Relaxed structures: amorphous SiO2/HfO2 with an oxide layer of 50% Al and 50% Th

Each slab has the added oxide between SiO2 below and HfO2 above. Learned potentials melted, quenched and relaxed it. DFT then relaxed only its middle, for up to 12 steps.

A slab (Al4Hf24O110Si24Th4), relaxed in r2SCAN:
166
Lattice="10.5 0 0 0 10.5 0 0 0 29" pbc="T T F"
O 7.656 1.917 5.336
O 2.867 2.865 5.3
O 5.545 3.432 5.267
O 0.218 3.483 5.262
O 0.972 0.906 5.399
O 0.403 8.743 5.456
O 8.999 10.304 5.455
O 10.279 6.094 5.573
O 8.203 4.44 5.671
Si 1.363 2.436 5.789
Si 7.058 3.302 5.884
Si 9.795 4.607 6.023
O 2.228 7.192 5.985
Si 0.024 10.211 5.977
Si 4.264 2.882 6.146
Si 7.805 0.562 6.2
Si 0.621 7.326 6.196
O 6.435 10.212 6.196
O 4.045 9.175 6.446
O 4.459 1.349 6.675
Si 3.308 7.849 6.994
Si 5.028 10.358 6.979
O 4.31 6.599 7.284
O 1.403 2.57 7.41
O 4.238 3.925 7.404
O 6.815 3.069 7.455
O 10.083 4.404 7.634
O 0.079 10.281 7.614
O 8.265 0.832 7.745
O 2.075 5.135 7.815
O 0.199 7.421 7.78
Si 3.682 5.298 8.037
Si 1.043 3.939 8.21
O 2.537 8.238 8.383
O 5.268 10.115 8.558
Si 9.358 0.05 8.667
Si 7.036 3.084 9.029
Si 1.09 7.842 9.038
O 8.083 9.486 9.236
O 7.596 4.503 9.528
O 4.313 5.541 9.527
O 5.984 7.822 9.482
Si 6.437 9.402 9.563
O 1.062 3.713 9.751
O 9.839 0.838 9.966
O 6.704 1.938 9.963
O 0.843 9.107 9.977
O 0.965 6.617 10.13
Si 5.103 6.754 10.362
Si 7.633 5.107 11.069
O 3.94 7.573 11.147
O 6.078 9.877 11.107
O 6.28 5.987 11.25
Si 1.241 3.506 11.318
O 9.039 5.937 11.261
Si 0.134 6.229 11.508
Si 10.006 0.974 11.59
O 2.722 2.901 11.591
O 0.175 2.422 11.732
Th 2.209 8.871 11.728
O 7.631 3.842 12.074
O 0.897 4.901 12.056
O 8.621 1.293 12.348
O 0.269 10.267 12.336
O 0.436 7.458 12.531
Si 6.311 10.324 12.648
O 3.155 0.424 12.763
O 6.236 1.479 12.783
Si 7.588 2.427 12.855
Si 2.925 2.034 12.95
O 7.51 9.473 13.355
O 1.599 2.188 13.846
O 4.064 2.792 13.842
O 3.264 8.316 13.866
O 5.233 10.034 13.9
O 4.027 5.718 14.048
O 7.62 2.761 14.442
Al 3.43 10.043 14.426
Th 10.16 8.828 14.519
Si 4.098 7.166 14.723
Al 3.483 4.239 14.765
Al 6.675 9.021 14.917
O 1.616 10.047 14.927
O 5.547 7.693 15.138
O 1.84 4.395 15.363
Th 5.807 1.987 15.503
O 0.434 7.115 15.647
O 8.3 8.588 15.661
Th 1.062 1.599 15.824
O 9.716 0.331 15.896
O 3.771 0.491 15.938
Al 1.599 5.94 16.127
O 3.165 7.021 16.117
O 6.63 10.464 16.074
O 4.355 3.685 16.205
Hf 8.27 10.214 17.216
O 7.615 2.119 17.573
O 10.349 2.351 17.749
O 2.435 2.015 17.804
O 2.271 5.393 17.783
O 7.228 8.461 17.823
O 5.012 1.931 17.919
O 7.594 5.344 17.878
O 10.097 5.403 17.919
Hf 3.761 0.294 17.992
O 4.517 8.905 17.976
O 9.801 8.868 17.965
O 4.833 5.466 18.078
Hf 3.673 3.711 18.179
Hf 8.804 3.685 18.247
Hf 3.647 7.082 18.161
Hf 8.691 7.082 18.264
O 1.995 10.348 18.838
O 7.363 0.071 19.187
O 1.994 7.396 19.253
Hf 6.391 1.845 19.404
Hf 0.952 1.972 19.379
Hf 0.946 5.435 19.408
Hf 6.121 8.864 19.42
Hf 6.273 5.37 19.485
Hf 0.627 9.01 19.452
O 2.123 3.714 19.632
O 7.44 3.599 19.741
O 7.389 7.09 19.814
O 4.864 0.208 19.851
O 4.89 3.634 19.865
O 10.1 3.664 19.902
O 10.052 7.125 19.9
O 4.833 7.18 19.911
O 10.231 0.299 19.955
O 0.78 1.93 21.56
O 6.029 1.929 21.558
O 0.781 5.431 21.561
O 6.031 5.431 21.56
O 0.781 8.929 21.559
O 6.031 8.929 21.561
O 3.502 1.928 21.754
O 8.753 1.927 21.753
O 3.502 5.426 21.755
O 8.753 5.427 21.755
O 3.503 8.925 21.755
O 8.752 8.927 21.755
Hf 4.616 0.177 22.043
Hf 9.866 0.177 22.042
Hf 4.616 3.676 22.043
Hf 9.868 3.676 22.043
Hf 4.617 7.176 22.044
Hf 9.867 7.178 22.044
Hf 2.03 1.925 23.143
Hf 7.28 1.925 23.143
Hf 2.03 5.425 23.146
Hf 7.281 5.425 23.145
Hf 2.031 8.924 23.145
Hf 7.28 8.925 23.144
O 0.735 0.179 23.517
O 5.984 0.18 23.516
O 0.734 3.679 23.517
O 5.985 3.679 23.515
O 0.734 7.181 23.519
O 5.984 7.179 23.519
O 3.176 0.175 23.566
O 8.426 0.175 23.566
O 3.176 3.675 23.569
O 8.426 3.675 23.568
O 3.175 7.173 23.568
O 8.425 7.175 23.567

A slab (Al4Hf24O110Si24Th4), relaxed in r2SCAN:
166
Lattice="10.5 0 0 0 10.5 0 0 0 29" pbc="T T F"
O 1.528 5.65 5.231
O 10.086 7.745 5.33
O 2.357 2.89 5.432
O 7.409 8.107 5.418
O 4.692 8.739 5.372
O 2.846 0.21 5.479
O 0.362 1.265 5.506
O 3.949 4.829 5.856
Si 0.961 7.053 5.912
O 2.122 8.178 5.851
O 8.904 10.155 5.9
Si 1.901 1.433 5.994
Si 2.369 4.428 5.986
O 8.444 2.309 6.131
O 6.804 4.389 6.144
Si 8.849 8.543 6.051
Si 3.306 9.261 6.078
Si 5.981 8.136 6.182
Si 9.491 1.085 6.351
Si 5.364 5.053 6.625
O 5.612 6.641 6.665
Si 8.04 3.655 6.955
O 9.398 4.539 7.207
O 1.598 4.3 7.441
O 0.579 6.617 7.429
O 6.166 9.104 7.49
O 1.927 1.31 7.627
O 8.875 8.168 7.625
O 3.611 9.394 7.678
O 9.86 1.13 7.939
Si 0.256 5.11 7.945
O 5.057 4.369 8.056
O 7.438 3.297 8.432
Si 4.966 9.235 8.569
Si 0.757 1.27 8.743
Si 6.128 3.966 9.183
O 4.716 7.758 9.213
Si 8.59 8.709 9.161
O 0.592 5.305 9.542
O 1.017 10.34 9.55
O 8.136 10.278 9.551
O 5.433 10.252 9.7
O 0.8 2.367 9.932
O 6.112 5.429 9.93
O 7.238 8.146 9.913
O 1.812 7.768 9.97
O 3.348 5.73 10.074
Si 4.828 6.467 10.127
O 9.862 8.355 10.068
O 5.557 2.855 10.185
Si 1.784 6.186 10.314
Si 0.814 8.979 10.424
Si 6.831 9.711 10.411
O 3.046 3.054 11.053
Si 1.563 2.502 11.374
Si 4.6 2.959 11.481
O 5.109 6.93 11.676
O 1.378 5.975 11.885
O 1.024 9.186 12.017
O 6.598 9.799 11.963
O 4.998 4.277 12.313
O 1.668 1.258 12.354
O 4.928 1.71 12.404
O 0.704 3.483 12.367
O 9.349 5.289 12.655
Si 0.439 5.039 12.801
Si 5.375 5.737 12.78
Al 1.983 10.201 13.048
O 6.915 5.969 13.231
O 3.741 10.079 13.309
Si 4.528 0.952 13.766
Th 5.98 8.695 13.792
O 8.18 8.653 13.839
Si 8.244 5.214 13.861
O 4.433 6.274 13.938
O 7.816 3.73 14.311
O 0.79 5.019 14.384
O 5.889 0.463 14.537
O 1.227 10.453 14.648
O 3.613 1.877 14.707
Hf 9.722 9.332 14.741
O 9.276 0.837 14.949
Th 0.688 2.302 15.008
O 8.877 6.083 15.102
O 0.59 7.957 15.201
Al 0.694 6.288 15.662
O 6.313 7.289 15.688
O 3.96 8.45 15.661
Th 7.473 2.035 15.823
Hf 4.363 6.49 15.896
Al 7.952 7.094 16.201
O 4.605 4.318 16.254
O 2.385 6.154 16.257
Al 3.877 2.535 16.355
O 2.154 3.242 16.35
O 9.699 3.176 16.365
O 8.761 8.694 16.472
Th 2.397 9.544 16.811
O 5.504 2.186 17.15
O 3.362 1.007 17.357
O 0.253 5.85 17.44
O 0.422 0.651 17.581
O 7.898 6.067 17.642
O 7.969 0.702 17.656
O 7.503 3.489 17.789
Hf 2.366 4.755 17.809
O 4.372 6.039 17.94
Hf 9.387 4.295 18.068
O 0.688 8.572 18.063
Hf 9.452 9.794 18.121
Hf 5.591 4.227 18.177
O 3.676 3.46 18.641
O 0.893 3.621 18.653
O 3.284 8.757 18.684
O 6.078 8.194 19.093
Hf 4.251 1.502 19.209
Hf 0.573 1.753 19.328
Hf 7.481 1.794 19.342
Hf 0.41 7.016 19.265
Hf 7.541 6.981 19.408
Hf 4.335 7.367 19.424
O 9.132 8.226 19.398
O 9.241 2.855 19.49
O 2.235 6.038 19.572
O 5.839 2.912 19.689
O 5.875 0.424 19.799
O 9.446 0.397 19.836
O 2.359 0.848 19.839
O 5.987 5.612 19.819
O 9.408 5.655 19.779
O 0.619 1.641 21.459
O 4.12 1.64 21.461
O 7.622 1.642 21.46
O 0.622 6.889 21.459
O 4.121 6.89 21.456
O 7.62 6.892 21.458
O 0.625 4.364 21.655
O 4.123 4.363 21.656
O 7.622 4.365 21.654
O 0.627 9.615 21.657
O 4.123 9.613 21.656
O 7.622 9.615 21.655
Hf 2.375 0.228 21.946
Hf 5.873 0.229 21.945
Hf 9.374 0.228 21.943
Hf 2.373 5.478 21.943
Hf 5.873 5.479 21.942
Hf 9.373 5.479 21.941
Hf 0.623 2.892 23.044
Hf 4.123 2.893 23.045
Hf 7.623 2.893 23.044
Hf 0.624 8.142 23.043
Hf 4.122 8.141 23.043
Hf 7.622 8.143 23.043
O 2.371 1.6 23.416
O 5.873 1.6 23.416
O 9.373 1.596 23.416
O 2.375 6.85 23.413
O 5.871 6.849 23.413
O 9.372 6.847 23.413
O 2.373 4.041 23.473
O 5.873 4.04 23.47
O 9.373 4.038 23.466
O 2.373 9.29 23.475
O 5.873 9.29 23.471
O 9.373 9.287 23.466

A slab (Al4Hf24O110Si24Th4), relaxed in r2SCAN:
166
Lattice="10.5 0 0 0 10.5 0 0 0 29" pbc="T T F"
O 2.196 9.582 5.123
O 3.457 1.497 5.262
O 4.907 9.695 5.281
O 2.229 6.995 5.408
O 3.56 4.339 5.505
O 10.252 8.343 5.638
Si 3.481 10.419 5.693
Si 1.383 8.343 5.841
O 7.583 8.795 5.893
Si 3.714 2.834 6.192
Si 2.72 5.62 6.171
O 10.402 2.577 6.403
Si 6.082 9.27 6.358
O 9.355 0.16 6.478
O 1.267 4.969 6.492
Si 9.071 9.065 6.549
O 5.261 2.635 6.712
O 6.335 0.138 7.173
Si 0.986 3.529 7.166
O 5.471 8.047 7.221
Si 9.438 1.567 7.259
O 2.467 2.821 7.289
O 3.37 10.364 7.333
O 7.912 2.169 7.411
O 3.667 6.087 7.418
O 1.453 8.596 7.447
Si 6.341 1.71 7.528
O 9.073 8.654 8.137
Si 4.519 7.212 8.23
Si 2.511 9.425 8.351
O 0.241 3.894 8.54
O 10.253 1.353 8.652
O 9.43 6.233 8.878
O 3.45 8.221 8.941
O 6.071 1.806 9.101
O 1.802 5.907 9.104
Si 0.276 5.328 9.337
O 1.808 10.36 9.442
Si 9.234 7.847 9.486
O 4.64 6.24 9.576
Si 0.215 0.116 9.794
Si 3.136 5.725 10.081
O 10.283 8.986 10.093
O 3.207 4.144 10.448
O 7.953 7.88 10.479
Si 5.886 1.787 10.675
O 4.296 1.856 10.899
O 0.231 5.282 10.971
O 10.483 0.796 11.207
O 6.644 3.077 11.342
O 7.101 5.653 11.31
O 2.635 6.478 11.446
O 6.349 0.478 11.488
Si 3.398 3 11.585
Si 7.1 7.231 11.713
O 5.659 7.906 11.991
Si 1.266 5.843 12.112
O 2.166 2.218 12.182
Si 7.248 4.315 12.162
Al 0.996 1.037 12.56
O 8.743 4.005 12.729
O 4.242 3.614 12.821
O 1.785 4.572 12.968
O 0.569 6.987 12.974
O 7.953 7.291 13.139
Al 6.779 0.721 13.164
Th 4.37 9.327 13.184
O 1.81 10.148 13.272
O 8.235 1.524 13.384
O 6.449 4.609 13.579
O 0.16 2.366 13.66
Si 9.04 2.806 13.797
O 9.6 9.321 13.843
O 6.963 9.603 13.761
O 5.13 0.91 13.921
Si 1.304 3.56 14.144
Si 4.896 4.242 14.105
Hf 0.898 8.5 14.138
Si 8.2 8.603 14.071
O 2.925 8.022 14.331
O 4.339 5.631 14.648
O 0.309 4.566 14.909
O 2.354 2.915 15.158
O 8.589 3.207 15.307
O 5.1 8.88 15.32
O 5.329 3.299 15.359
Al 5.169 1.554 15.622
O 7.907 8.321 15.678
Th 7.266 5.08 15.94
Hf 3.997 7.188 15.87
O 0.258 7.764 15.9
O 6.759 0.853 16.041
Al 6.614 9.57 16.087
Hf 0.552 5.626 16.504
O 9.088 6.045 16.52
O 5.725 6.522 16.749
O 3.931 1.073 16.804
O 0.322 1.522 16.806
O 2.376 6.475 16.794
Hf 2.234 2.303 17.18
Th 8.791 1.769 17.273
Hf 9.387 8.013 17.516
O 8.603 9.899 17.619
O 0.861 4.013 17.734
O 7.515 3.886 17.8
O 6.224 9.381 17.791
O 3.614 3.594 17.922
O 3.899 8.229 17.922
O 0.629 9.039 18.095
O 0.216 6.521 18.501
Hf 5.897 7.516 18.546
Hf 2.075 7.63 18.618
O 7.805 6.841 18.651
O 2.118 0.987 18.87
Th 4.283 0.027 19.068
O 6.218 0.985 19.334
O 9.313 1.045 19.449
Hf 4.003 4.466 19.613
Hf 0.705 4.789 19.627
Hf 7.383 4.838 19.604
O 5.46 5.917 19.552
O 2.499 5.995 19.644
Hf 7.633 10.12 19.554
Hf 0.497 10.363 19.606
O 9.292 4.12 20.006
O 5.853 3.597 20.131
O 5.915 8.865 20.12
O 2.281 9.028 20.071
O 9.349 8.957 20.061
O 2.212 3.541 20.182
O 0.567 4.886 21.749
O 7.569 4.887 21.749
O 0.567 10.135 21.731
O 4.064 10.133 21.73
O 7.566 10.134 21.733
O 4.066 4.885 21.75
O 0.569 2.363 21.94
O 4.071 2.361 21.939
O 7.57 2.363 21.941
O 0.567 7.608 21.932
O 4.068 7.609 21.934
O 7.568 7.608 21.933
Hf 2.32 3.477 22.235
Hf 5.819 3.477 22.236
Hf 9.319 3.479 22.235
Hf 2.318 8.726 22.215
Hf 5.819 8.725 22.215
Hf 9.319 8.724 22.216
Hf 0.569 0.888 23.319
Hf 4.069 0.887 23.318
Hf 7.57 0.888 23.32
Hf 0.568 6.144 23.328
Hf 4.068 6.146 23.329
Hf 7.567 6.145 23.33
O 2.316 4.853 23.704
O 5.818 4.853 23.704
O 9.317 4.853 23.704
O 2.317 7.294 23.749
O 2.319 10.1 23.684
O 5.817 10.1 23.682
O 9.321 10.098 23.683
O 2.32 2.038 23.755
O 5.821 2.038 23.758
O 9.319 2.037 23.757
O 5.818 7.295 23.751
O 9.318 7.294 23.75

A slab (Al4Hf24O110Si24Th4), relaxed in r2SCAN:
166
Lattice="10.5 0 0 0 10.5 0 0 0 29" pbc="T T F"
O 2.8 1.732 5.097
O 3.78 4.45 5.19
O 2.109 9.531 5.33
O 5.702 6.305 5.445
O 2.849 6.98 5.522
Si 4.111 5.93 5.841
Si 3.501 2.99 5.879
O 8.087 7.658 5.915
Si 2.239 0.499 6.028
O 0.204 7.961 6.228
Si 1.842 8.138 6.171
O 8.111 5.045 6.318
Si 7.133 6.383 6.317
O 4.866 2.257 6.369
O 9.102 10.183 6.433
O 0.777 1.049 6.454
O 8.94 2.442 6.742
Si 9.228 8.556 6.685
Si 9.775 1.052 7.042
O 2.535 3.349 7.144
O 3.264 0.193 7.309
Si 8.142 3.76 7.343
O 4.159 5.885 7.465
O 6.579 3.515 7.621
O 2.259 8.384 7.74
Si 5.511 2.351 7.844
O 6.653 6.576 7.859
O 4.837 8.443 7.873
Si 3.508 9.333 8.203
Si 5.133 6.892 8.308
O 8.918 8.432 8.275
O 6.283 1.079 8.489
O 9.939 0.973 8.662
Si 2.794 3.078 8.713
O 4.367 2.756 8.912
O 8.663 4.085 8.854
O 1.763 1.996 9.319
O 2.57 4.472 9.636
Si 8.723 8.514 9.836
O 3.435 9.65 9.778
Si 0.301 1.569 9.896
O 5.035 6.67 9.871
Si 6.825 0.58 9.964
O 8.013 9.948 10.067
O 10.219 5.492 10.21
Si 9.249 4.2 10.304
O 7.779 7.306 10.378
O 10.178 8.221 10.531
O 10.069 2.839 10.627
O 7.286 1.77 10.921
O 5.685 10.323 10.872
O 0.428 0.382 10.981
Si 2.461 5.141 11.13
Si 10.496 6.763 11.189
Si 4.204 9.727 11.22
O 8.043 4.664 11.306
O 1.586 6.53 11.404
Si 4.934 6.744 11.481
Si 7.848 6.26 11.633
O 3.89 5.551 11.807
O 4.402 8.226 11.841
O 1.798 3.992 12.033
O 3.53 0.197 12.273
O 6.352 6.434 12.266
O 9.299 6.638 12.354
Si 0.376 0.355 12.601
Th 7.189 0.922 13.037
O 1.408 1.58 13.009
O 9.419 0.645 13.186
O 1.034 9.522 13.28
Si 1.439 3.182 13.353
Al 3.413 1.229 13.694
O 5.134 1.654 13.928
O 6.557 9.538 13.936
O 0.103 3.704 14.033
O 2.829 3.031 14.234
Si 1.84 9.386 14.697
O 2.74 8.065 14.834
O 2.682 0.242 15.007
O 7.521 2.16 15.128
Al 5.776 2.038 15.56
Th 9.424 3.376 15.877
Th 6.214 8.726 15.863
O 0.741 9.336 15.934
O 8.326 8.571 15.971
O 4.879 3.412 16.133
O 2.008 5.436 16.14
Al 2.997 6.913 16.085
O 5.384 0.456 16.338
Hf 2.942 3.577 16.259
O 8.498 5.242 16.297
O 4.718 6.647 16.311
O 1.182 2.541 16.371
Al 9.861 8.556 16.677
Th 1.386 0.686 17.639
O 3.333 2.026 17.824
O 10.199 7.166 17.773
O 2.688 7.32 17.815
O 9.666 1.885 17.857
O 6.722 7.098 17.942
O 10.198 4.524 18.098
O 9.835 9.731 18.057
O 3.275 9.879 18.066
O 6.693 1.827 18.158
O 3.17 4.636 18.179
O 6.637 4.587 18.183
Hf 5.047 5.827 18.175
Hf 8.359 5.792 18.215
O 6.664 9.73 18.155
Hf 4.914 0.617 18.353
Hf 1.345 5.819 18.368
Hf 8.259 0.623 18.622
O 1.345 2.071 19.529
Hf 3.149 3.178 19.646
Hf 10.107 3.156 19.637
O 4.79 7.279 19.564
Hf 6.626 8.355 19.639
Hf 3.049 8.509 19.551
Hf 6.595 3.212 19.675
Hf 10.155 8.418 19.682
O 8.446 7.281 19.754
O 4.841 2.023 19.882
O 1.308 7.206 19.871
O 8.409 4.551 20.006
O 1.34 9.76 19.974
O 8.39 2.002 20.067
O 1.378 4.552 20.069
O 4.887 4.555 20.067
O 4.898 9.777 20.065
O 8.35 9.782 20.15
O 3.121 3.398 21.742
O 6.621 3.397 21.744
O 10.121 3.398 21.745
O 3.122 8.646 21.742
O 6.621 8.647 21.743
O 10.12 8.648 21.742
O 3.121 0.673 21.938
O 6.622 0.674 21.94
O 10.121 0.675 21.939
O 3.121 5.924 21.94
O 6.623 5.923 21.939
O 10.122 5.926 21.936
Hf 1.371 4.812 22.227
Hf 4.871 4.812 22.227
Hf 8.372 4.811 22.227
Hf 1.37 10.062 22.224
Hf 4.871 10.061 22.227
Hf 8.37 10.063 22.227
Hf 3.121 2.147 23.326
Hf 6.621 2.149 23.328
Hf 10.122 2.147 23.328
Hf 3.122 7.398 23.327
Hf 6.623 7.396 23.327
Hf 10.122 7.397 23.325
O 1.374 3.442 23.699
O 4.867 3.442 23.7
O 8.368 3.443 23.702
O 1.369 8.692 23.698
O 4.871 8.692 23.7
O 8.37 8.692 23.7
O 1.37 1.001 23.75
O 4.871 1.001 23.751
O 8.372 1.003 23.752
O 1.37 6.251 23.752
O 4.872 6.251 23.752
O 8.374 6.251 23.752

A slab (Al4Hf24O110Si24Th4), relaxed in r2SCAN:
166
Lattice="10.5 0 0 0 10.5 0 0 0 30" pbc="T T F"
O 2.996 5.014 5.446
O 5.366 3.873 5.847
O 5.246 6.572 5.786
Si 4.455 5.193 6.149
O 0.257 4.085 6.41
O 7.318 8.254 6.381
Si 1.819 4.564 6.513
O 7.016 1.911 6.585
O 10.146 8.079 6.735
Si 5.887 7.631 6.871
O 3.101 0.407 6.967
O 2.465 3.141 7.034
Si 5.922 2.995 7.107
O 4.772 8.794 7.124
O 1.563 6.036 7.177
Si 8.675 8.676 7.219
O 8.685 10.321 7.268
Si 8.118 1.306 7.619
Si 0.922 7.451 7.616
O 2.119 8.527 7.553
Si 3.167 1.871 7.715
O 9.255 2.443 7.73
Si 3.418 9.474 7.7
O 4.248 5.209 7.806
O 4.739 2.2 7.863
Si 10.026 3.853 7.863
O 6.521 4.073 8.198
O 6.17 6.789 8.244
O 9.201 5.213 8.264
O 8.483 7.932 8.644
Si 5.619 5.339 8.717
O 7.323 1.287 9.034
O 0.644 3.569 9.017
O 0.328 7.123 9.109
O 2.486 1.594 9.17
Si 9.276 6.598 9.163
O 3.622 9.763 9.302
Si 3.222 0.541 10.18
O 5.238 5.002 10.229
Si 7.671 0.833 10.522
O 8.604 6.504 10.609
Si 0.555 3.774 10.707
O 9.232 0.838 10.898
O 4.522 1.151 10.901
O 6.987 9.911 10.915
O 1.782 4.708 11.23
O 9.627 4.374 11.337
O 2.256 10.48 11.304
O 6.991 1.972 11.431
O 0.675 2.345 11.47
Si 5.386 4.601 11.798
Si 8.515 5.483 11.86
Si 5.535 1.642 12.04
O 6.95 5.014 12.04
Si 10.054 1.398 12.178
O 5.066 3.128 12.442
O 4.119 5.394 12.445
Si 6.837 9.583 12.508
Si 2.515 5.047 12.668
O 0.323 0.1 12.872
O 6.25 8.153 12.862
Si 1.971 10.452 12.872
O 5.824 0.378 13.108
O 8.73 6.369 13.215
O 9.274 2.196 13.346
O 1.981 6.416 13.336
O 8.249 9.823 13.251
O 2.319 9.015 13.454
O 2.62 1.19 13.649
O 2.233 3.8 13.647
Th 9.943 8.372 13.996
Al 3.051 7.569 14.119
Hf 6.635 6.707 14.333
Si 2.17 2.468 14.579
O 6.495 4.767 14.586
O 4.676 7.098 14.688
Si 9.519 2.293 14.991
O 0.649 2.215 15.119
O 7.952 8.252 15.187
O 8.655 1.048 15.619
O 0.318 9.538 15.552
O 3.257 2.546 15.741
O 8.908 3.605 15.72
O 2.621 7.742 15.816
Th 6.826 10.4 15.774
O 10.2 7.059 16.084
O 6.753 6.514 16.439
Th 6.88 4.142 16.587
O 4.548 4.995 16.757
Hf 4.286 7.013 16.841
O 6.006 1.735 16.868
Al 3.286 3.784 16.935
O 5.208 8.906 16.855
O 1.697 4.422 17.011
Hf 1.202 8.516 16.979
Hf 8.47 7.563 17.078
O 7.607 9.281 17.688
O 2.434 7.029 18.192
Th 0.351 5.347 18.277
O 8.402 5.978 18.392
O 10.247 7.905 18.396
O 3.773 3.141 18.529
O 1.681 9.812 18.46
O 4.234 0.098 18.715
Hf 5.37 1.849 18.836
O 4.877 7.175 18.84
O 6.882 3.207 18.947
O 9.878 3.275 18.901
Hf 5.624 9.08 18.898
O 9.918 0.097 19.206
Al 10.482 1.747 19.544
O 6.623 0.454 19.596
Al 0.362 9.052 19.605
O 1.801 5.148 19.988
O 1.642 1.758 20.131
Hf 3.21 6.947 20.137
O 7.114 8.495 20.197
Hf 2.879 10.414 20.177
Hf 8.289 3.692 20.303
Hf 2.98 3.559 20.362
Hf 8.063 6.715 20.386
Hf 8.282 10.258 20.365
O 1.792 8.627 20.584
O 4.283 1.818 20.742
O 6.996 5.202 20.719
O 9.586 5.292 20.715
O 4.308 8.845 20.668
O 9.186 1.772 20.828
O 4.158 5.194 20.8
O 9.565 8.654 20.816
O 3.08 3.467 22.432
O 8.331 3.466 22.424
O 3.093 6.977 22.429
O 8.344 6.978 22.419
O 3.079 10.489 22.434
O 8.33 10.489 22.423
O 0.361 3.473 22.63
O 5.609 3.473 22.628
O 0.371 6.976 22.62
O 5.619 6.977 22.616
O 0.36 10.48 22.629
O 5.608 10.479 22.628
Hf 4.492 1.727 22.92
Hf 9.744 1.725 22.913
Hf 4.504 5.225 22.91
Hf 9.757 5.224 22.906
Hf 4.504 8.727 22.912
Hf 9.756 8.726 22.904
Hf 1.836 3.472 24.019
Hf 7.087 3.472 24.012
Hf 1.842 6.975 24.013
Hf 7.094 6.976 24.004
Hf 1.834 10.477 24.02
Hf 7.087 10.478 24.012
O 0.686 1.725 24.442
O 3.13 1.728 24.401
O 5.939 1.727 24.441
O 8.381 1.727 24.392
O 0.697 5.229 24.437
O 3.138 5.225 24.383
O 5.949 5.23 24.433
O 8.389 5.225 24.375
O 0.696 8.723 24.436
O 3.138 8.728 24.384
O 5.95 8.724 24.434
O 8.389 8.729 24.373
